Relaxed structures from a DFT study of these cases:
- bulk polar (Pca21) Hf0.5Zr0.5O2; ordered alloy, stress-free
- bulk fcc Rh; stress-free
- a shorted capacitor of polar (Pca21) Hf0.5Zr0.5O2 (001) between Rh(001) electrodes; 8 cation planes thick, ordered alloy, fcc Rh strained to fit the film, abrupt single-domain model

They can include metastable forms, forms that only their symmetry keeps from distorting, and reference structures, such as a clean host or a free molecule. Many lattices were held, and may come from another functional. Learned potentials proposed many of the starting structures, and made any amorphous part.

A periodic stack of film and electrode (8 Hf, 32 O, 20 Rh and 8 Zr atoms), relaxed in r2SCAN+rVV10 with its third lattice vector free:
68
Lattice="0.0015 5.0351 0 -5.2453 0 0 -2.1126 -0.2162 31.3215" pbc="T T T"
Zr -2.635 2.528 0.074
Hf -0.023 4.768 0.08
O -1.737 0.798 0.706
O -4.367 1.456 0.728
O -1.065 3.434 1.311
O -3.71 3.876 1.311
Hf -4.903 2.478 2.582
Zr -2.285 4.856 2.589
O -3.137 1.536 3.234
O -0.508 0.777 3.255
O -1.206 3.457 3.828
O -3.851 3.871 3.83
Zr -2.621 2.495 5.123
Hf -5.244 4.822 5.112
O -1.773 0.752 5.742
O -4.402 1.512 5.769
O -1.056 3.452 6.364
O -3.702 3.874 6.362
Hf -4.9 2.505 7.637
Zr -2.278 4.844 7.645
O -5.741 0.779 8.286
O -3.122 1.552 8.26
O -1.193 3.46 8.89
O -3.839 3.885 8.891
Zr -2.618 2.498 10.169
Hf -5.243 4.833 10.159
O -1.785 0.742 10.765
O -4.413 1.539 10.788
O -1.06 3.453 11.421
O -3.705 3.889 11.419
Hf -4.888 2.507 12.672
Zr -2.268 4.849 12.686
O -3.077 1.6 13.229
O -5.694 0.735 13.25
O -1.167 3.437 13.955
O -3.816 3.903 13.952
Zr -2.633 2.494 15.182
Hf -5.265 4.841 15.166
O -1.861 0.667 15.599
O -4.489 1.626 15.628
O -1.134 3.427 16.521
O -3.784 3.947 16.508
Hf -4.886 2.479 17.595
Zr -2.283 4.87 17.639
O -5.671 0.677 17.905
O -3.023 1.687 17.867
Rh -5.678 1.085 19.985
Rh -3.032 1.357 19.961
Rh -4.271 3.796 19.998
Rh -1.616 3.629 20.054
Rh -4.326 2.13 22.121
Rh -2.966 4.667 22.121
Rh -1.688 1.983 22.151
Rh -5.584 4.596 22.167
Rh -1.666 0.431 24.302
Rh -4.29 0.524 24.267
Rh -5.636 2.962 24.292
Rh -3.012 3.022 24.269
Rh -6.939 3.844 26.409
Rh -4.315 3.908 26.364
Rh -5.541 1.281 26.509
Rh -2.912 1.345 26.468
Rh -4.159 2.347 28.522
Rh -3.115 -0.096 28.594
Rh -6.826 2.109 28.587
Rh -5.721 4.651 28.566
O -3.584 3.563 30.143
O -6.221 3.331 30.165
